Relaxed structures: Pm-3m SrTiO3(110) on Pm-3m KHgF3(110)

4 cells of SrTiO3(110) on 3 of KHgF3(110), with [001] along [1-11]; the film is strained by +0.1% and +0.1% in the plane and +0.1% along its normal. The learned potential PET-MAD placed the film on the substrate, for up to three pairs of terminations. DFT then relaxed up to 6 Å on each side of the interface, with the rest of the substrate held and the rest of the film rigid, and the same atoms of each slab alone.

The interface (63 F, 21 Hg, 21 K, 84 O, 28 Sr and 28 Ti atoms), relaxed in r2SCAN+rVV10:
245
Lattice="4.5102 6.3784 0 -9.0205 6.3784 0 0 0 53.76" pbc="T T F"
F -2.282 4.516 6.741
F 2.228 4.516 6.741
F -2.282 10.895 6.741
Hg -2.282 2.753 7.824
Hg -6.792 9.131 7.824
Hg -2.282 9.131 7.824
K -4.527 5.486 7.971
K -0.016 5.486 7.971
K -4.527 11.865 7.971
F -6.788 7.105 8.436
F -2.278 7.105 8.436
F 2.233 7.105 8.436
F -0.026 2.789 8.524
F -4.536 9.168 8.524
F -0.026 9.168 8.524
F -2.301 4.4 9.64
F 2.209 4.4 9.64
F -2.301 10.779 9.64
Hg -6.777 6.397 10.688
Hg -2.266 6.397 10.688
Hg 2.244 6.397 10.688
F -0.013 0.139 10.93
F -4.523 6.517 10.93
F -0.013 6.517 10.93
K -4.533 3.283 11.095
K -0.022 3.283 11.095
K -4.533 9.661 11.095
F -2.255 1.595 12.344
F -6.765 4.784 12.344
F -2.255 4.784 12.344
F 2.255 4.784 12.344
F -6.765 7.973 12.344
F -2.255 7.973 12.344
K 0 0 13.939
F -4.51 3.189 13.939
Hg -2.255 3.189 13.939
F 0 3.189 13.939
Hg 2.255 3.189 13.939
K -4.51 6.378 13.939
K 0 6.378 13.939
F -4.51 9.568 13.939
Hg -2.255 9.568 13.939
F -2.255 1.595 15.533
F -6.765 4.784 15.533
F -2.255 4.784 15.533
F 2.255 4.784 15.533
F -6.765 7.973 15.533
F -2.255 7.973 15.533
F 0 0 17.128
K -4.51 3.189 17.128
K 0 3.189 17.128
Hg -6.765 6.378 17.128
F -4.51 6.378 17.128
Hg -2.255 6.378 17.128
F 0 6.378 17.128
Hg 2.255 6.378 17.128
K -4.51 9.568 17.128
F -2.255 1.595 18.723
F -6.765 4.784 18.723
F -2.255 4.784 18.723
F 2.255 4.784 18.723
F -6.765 7.973 18.723
F -2.255 7.973 18.723
K 0 0 20.317
F -4.51 3.189 20.317
Hg -2.255 3.189 20.317
F 0 3.189 20.317
Hg 2.255 3.189 20.317
K -4.51 6.378 20.317
K 0 6.378 20.317
F -4.51 9.568 20.317
Hg -2.255 9.568 20.317
F -2.255 1.595 21.912
F -6.765 4.784 21.912
F -2.255 4.784 21.912
F 2.255 4.784 21.912
F -6.765 7.973 21.912
F -2.255 7.973 21.912
K -4.54 9.947 23.003
K -4.334 3.393 23.07
F -4.535 6.027 23.116
F -4.572 12.611 23.104
K -0.295 3.025 23.332
Hg -2.283 6.397 23.546
Hg -6.756 6.496 23.522
F 0.05 5.89 23.615
Hg 2.241 6.282 23.587
F -2.346 4.457 24.828
F -7.528 8.122 24.88
F -4.291 8.359 24.904
F -1.818 1.427 25.097
F -2.493 11.323 25.112
F 2.783 4.446 25.363
F -1.993 7.198 25.626
F -0.343 9.569 25.597
K -4.505 5.896 25.869
Hg -2.618 9.278 26.232
K -0.24 5.546 26.311
K -8.871 6.359 26.252
Hg -5.994 9.105 26.547
Hg -2.967 2.824 26.678
O -5.741 7.497 27.812
O -1.501 3.731 27.935
O 1.097 7.295 27.967
O -3.574 10.184 27.952
F 0.879 2.436 28.203
F -3.701 5.518 28.244
F 3.161 5.505 28.192
F -1.326 8.72 28.218
O -1.163 6.179 29.299
O -7.939 6.272 29.284
Ti 0.062 7.78 29.349
Sr -1.159 1.434 29.39
Ti -2.236 4.597 29.388
Ti -6.801 7.75 29.378
Sr -3.427 7.771 29.384
Ti -4.523 10.905 29.355
Sr -5.701 4.551 29.453
Sr 1.143 4.616 29.479
O -3.582 3.113 29.597
O -5.775 9.533 29.566
O -5.645 6.957 30.595
O -1.126 3.814 30.678
O 1.07 6.986 30.725
O -3.408 10.258 30.718
O 1.078 2.174 30.824
O 3.391 5.528 30.811
O -1.279 8.53 30.824
O -3.348 5.498 30.853
Sr -3.43 3.022 32.148
O -5.676 4.627 32.102
O 1.091 4.626 32.111
Sr -7.931 6.191 32.141
Ti -4.52 6.195 32.145
Sr -1.141 6.219 32.132
Ti 2.252 6.214 32.142
Ti -2.288 9.366 32.139
O -1.233 1.496 32.168
Ti -0.022 3.007 32.153
O -3.538 7.882 32.172
Sr -5.675 9.412 32.156
O -1.22 3.896 33.472
O -5.778 7.049 33.454
O 1.03 7.043 33.499
O -3.467 10.266 33.502
O 1.017 2.283 33.566
O -3.494 5.477 33.569
O 3.293 5.463 33.552
O -1.228 8.644 33.554
Sr -1.18 1.444 34.898
O -3.435 3.039 34.898
Sr -5.69 4.633 34.898
Ti -2.307 4.633 34.898
Sr 1.075 4.633 34.898
O -7.945 6.228 34.898
O -1.18 6.228 34.898
Ti -6.818 7.823 34.898
Sr -3.435 7.823 34.898
Ti -0.052 7.823 34.898
O -5.69 9.417 34.898
Ti -4.563 11.012 34.898
O 1.075 2.241 36.278
O -1.18 3.836 36.278
O -3.435 5.431 36.278
O 3.33 5.431 36.278
O -5.69 7.025 36.278
O 1.075 7.025 36.278
O -1.18 8.62 36.278
O -3.435 10.214 36.278
O -1.18 1.444 37.658
Sr -3.435 3.039 37.658
Ti -0.052 3.039 37.658
O -5.69 4.633 37.658
O 1.075 4.633 37.658
Sr -7.945 6.228 37.658
Ti -4.562 6.228 37.658
Sr -1.18 6.228 37.658
Ti 2.203 6.228 37.658
O -3.435 7.823 37.658
Sr -5.69 9.417 37.658
Ti -2.307 9.417 37.658
O 1.075 2.241 39.038
O -1.18 3.836 39.038
O -3.435 5.431 39.038
O 3.33 5.431 39.038
O -5.69 7.025 39.038
O 1.075 7.025 39.038
O -1.18 8.62 39.038
O -3.435 10.214 39.038
Sr -1.18 1.444 40.419
O -3.435 3.039 40.419
Sr -5.69 4.633 40.419
Ti -2.307 4.633 40.419
Sr 1.075 4.633 40.419
O -7.945 6.228 40.419
O -1.18 6.228 40.419
Ti -6.818 7.823 40.419
Sr -3.435 7.823 40.419
Ti -0.052 7.823 40.419
O -5.69 9.417 40.419
Ti -4.563 11.012 40.419
O 1.075 2.241 41.799
O -1.18 3.836 41.799
O -3.435 5.431 41.799
O 3.33 5.431 41.799
O -5.69 7.025 41.799
O 1.075 7.025 41.799
O -1.18 8.62 41.799
O -3.435 10.214 41.799
Sr -3.407 3.024 43.145
Sr -7.917 6.213 43.145
Sr -1.152 6.213 43.145
Sr -5.662 9.402 43.145
O -1.192 1.454 43.18
Ti 0.001 3.006 43.19
O -5.703 4.643 43.18
O 1.063 4.643 43.18
Ti -4.509 6.195 43.19
Ti 2.256 6.195 43.19
O -3.447 7.832 43.18
Ti -2.254 9.384 43.19
O -1.321 3.938 44.415
O -5.831 7.127 44.415
O 0.934 7.127 44.415
O -3.576 10.316 44.415
O 0.928 2.345 44.677
O -3.582 5.534 44.677
O 3.183 5.534 44.677
O -1.327 8.723 44.677
Sr -1.115 1.402 45.916
Sr -5.625 4.591 45.916
Sr 1.14 4.591 45.916
Sr -3.37 7.78 45.916
Ti -2.08 4.48 45.963
Ti -6.59 7.669 45.963
Ti 0.175 7.669 45.963
Ti -4.335 10.859 45.963
O -3.562 3.131 46.081
O -8.073 6.32 46.081
O -1.307 6.32 46.081
O -5.817 9.509 46.081
O -0.939 3.667 46.997
O -5.45 6.856 46.997
O 1.316 6.856 46.997
O -3.194 10.045 46.997

The strained slab of Pm-3m SrTiO3(110) alone (84 O, 28 Sr and 28 Ti atoms), relaxed in r2SCAN+rVV10:
140
Lattice="4.5102 6.3784 0 -9.0205 6.3784 0 0 0 32" pbc="T T F"
O -1.01 3.723 6.683
O -5.52 6.912 6.683
O 1.245 6.912 6.683
O -3.265 10.101 6.683
O -3.616 3.173 7.61
O -8.126 6.362 7.609
O -1.36 6.362 7.61
O -5.87 9.552 7.61
Sr -1.182 1.452 7.725
Ti -2.152 4.53 7.72
Sr -5.692 4.641 7.725
Sr 1.073 4.641 7.725
Ti -6.662 7.72 7.72
Ti 0.103 7.72 7.72
Sr -3.437 7.83 7.726
Ti -4.407 10.909 7.72
O 0.858 2.402 8.944
O -3.652 5.591 8.944
O 3.114 5.591 8.944
O -1.397 8.78 8.944
O -1.391 3.992 9.274
O -5.901 7.181 9.274
O 0.865 7.182 9.274
O -3.645 10.371 9.274
O -1.241 1.495 10.466
Ti -0.047 3.04 10.457
Sr -3.458 3.061 10.514
O -5.752 4.684 10.466
O 1.013 4.684 10.466
Ti -4.557 6.229 10.457
Ti 2.209 6.229 10.458
Sr -7.968 6.25 10.514
Sr -1.203 6.25 10.514
O -3.497 7.873 10.466
Sr -5.713 9.439 10.514
Ti -2.301 9.418 10.457
O 1.07 2.252 11.79
O -3.44 5.441 11.79
O 3.325 5.441 11.79
O -1.185 8.63 11.79
O -1.188 3.849 11.91
O -5.699 7.038 11.91
O 1.067 7.038 11.911
O -3.443 10.227 11.91
Sr -1.199 1.464 13.23
O -3.454 3.059 13.23
Sr -5.709 4.654 13.23
Ti -2.327 4.654 13.23
Sr 1.056 4.654 13.23
O -7.965 6.248 13.23
O -1.199 6.248 13.23
Ti -6.837 7.843 13.23
Sr -3.454 7.843 13.23
Ti -0.072 7.843 13.23
O -5.71 9.437 13.23
Ti -4.582 11.032 13.23
O 1.056 2.262 14.61
O -1.199 3.856 14.61
O -3.454 5.451 14.61
O 3.311 5.451 14.61
O -5.71 7.045 14.61
O 1.056 7.045 14.61
O -1.199 8.64 14.61
O -3.454 10.235 14.61
O -1.199 1.464 15.99
Sr -3.454 3.059 15.99
Ti -0.072 3.059 15.99
O -5.709 4.654 15.99
O 1.056 4.654 15.99
Sr -7.965 6.248 15.99
Ti -4.582 6.248 15.99
Sr -1.199 6.248 15.99
Ti 2.183 6.248 15.99
O -3.454 7.843 15.99
Sr -5.71 9.437 15.99
Ti -2.327 9.437 15.99
O 1.056 2.262 17.371
O -1.199 3.856 17.371
O -3.454 5.451 17.371
O 3.311 5.451 17.371
O -5.71 7.045 17.371
O 1.056 7.045 17.371
O -1.199 8.64 17.371
O -3.454 10.235 17.371
Sr -1.199 1.464 18.751
O -3.454 3.059 18.751
Sr -5.709 4.654 18.751
Ti -2.327 4.654 18.751
Sr 1.056 4.654 18.751
O -7.965 6.248 18.751
O -1.199 6.248 18.751
Ti -6.837 7.843 18.751
Sr -3.454 7.843 18.751
Ti -0.072 7.843 18.751
O -5.71 9.437 18.751
Ti -4.582 11.032 18.751
O 1.056 2.262 20.131
O -1.199 3.856 20.131
O -3.454 5.451 20.131
O 3.311 5.451 20.131
O -5.71 7.045 20.131
O 1.056 7.045 20.131
O -1.199 8.64 20.131
O -3.454 10.235 20.131
O -1.212 1.474 21.512
Sr -3.427 3.044 21.478
Ti -0.018 3.026 21.522
O -5.722 4.663 21.512
O 1.043 4.663 21.512
Sr -7.937 6.233 21.478
Ti -4.528 6.215 21.522
Sr -1.171 6.233 21.478
Ti 2.237 6.215 21.522
O -3.467 7.852 21.512
Sr -5.682 9.422 21.478
Ti -2.273 9.405 21.522
O -1.341 3.958 22.747
O -5.851 7.147 22.747
O 0.915 7.147 22.747
O -3.596 10.336 22.747
O 0.909 2.365 23.009
O -3.601 5.554 23.009
O 3.164 5.554 23.009
O -1.346 8.743 23.009
Sr -1.134 1.422 24.248
Sr -5.645 4.612 24.248
Sr 1.121 4.612 24.248
Sr -3.39 7.801 24.248
Ti -2.1 4.5 24.295
Ti -6.61 7.69 24.295
Ti 0.156 7.69 24.295
Ti -4.355 10.879 24.295
O -3.582 3.151 24.413
O -8.092 6.34 24.413
O -1.327 6.34 24.413
O -5.837 9.529 24.413
O -0.959 3.687 25.329
O -5.469 6.876 25.329
O 1.296 6.876 25.329
O -3.214 10.065 25.329
